Relaxed crystal structures

Al2MoO6 (P42/mnm), relaxed in PBEsol:
{"group": "P4_2/mnm", "cell": {"a": 4.492, "c": 8.568}, "sites": [["Mo", "2a", 0, 0, 0], ["Al", "4e", 0, 0, 0.3359], ["O", "4f", 0.3045, 0.3045, 0], ["O", "8j", 0.3016, 0.3016, 0.3343]]}

In2MoO6 (P321), relaxed in r2SCAN:
{"group": "P321", "cell": {"a": 8.882, "c": 4.824}, "sites": [["Mo", "1a", 0, 0, 0], ["Mo", "2d", "1/3", "2/3", 0.5018], ["In", "3e", 0.3738, 0, 0], ["In", "3f", 0.7102, 0, 0.5], ["O", "6g", 0.1241, -0.0804, 0.778], ["O", "6g", 0.4091, -0.4615, 0.7272], ["O", "6g", 0.2383, -0.2232, 0.2768]]}

WMoO6 (P3m1), relaxed in r2SCAN:
{"group": "P3m1", "cell": {"a": 7.276, "c": 7.996}, "sites": [["Mo", "3d", 0.5011, -0.5011, 0.032], ["W", "3d", 0.4989, -0.4989, 0.5311], ["O", "3d", 0.2145, -0.2145, 0.005], ["O", "3d", 0.7859, -0.7859, -0.0123], ["O", "3d", 0.2133, -0.2133, 0.4862], ["O", "3d", 0.7864, -0.7864, 0.5033], ["O", "3d", 0.5084, -0.5084, 0.2461], ["O", "3d", 0.4917, -0.4917, 0.7467]]}
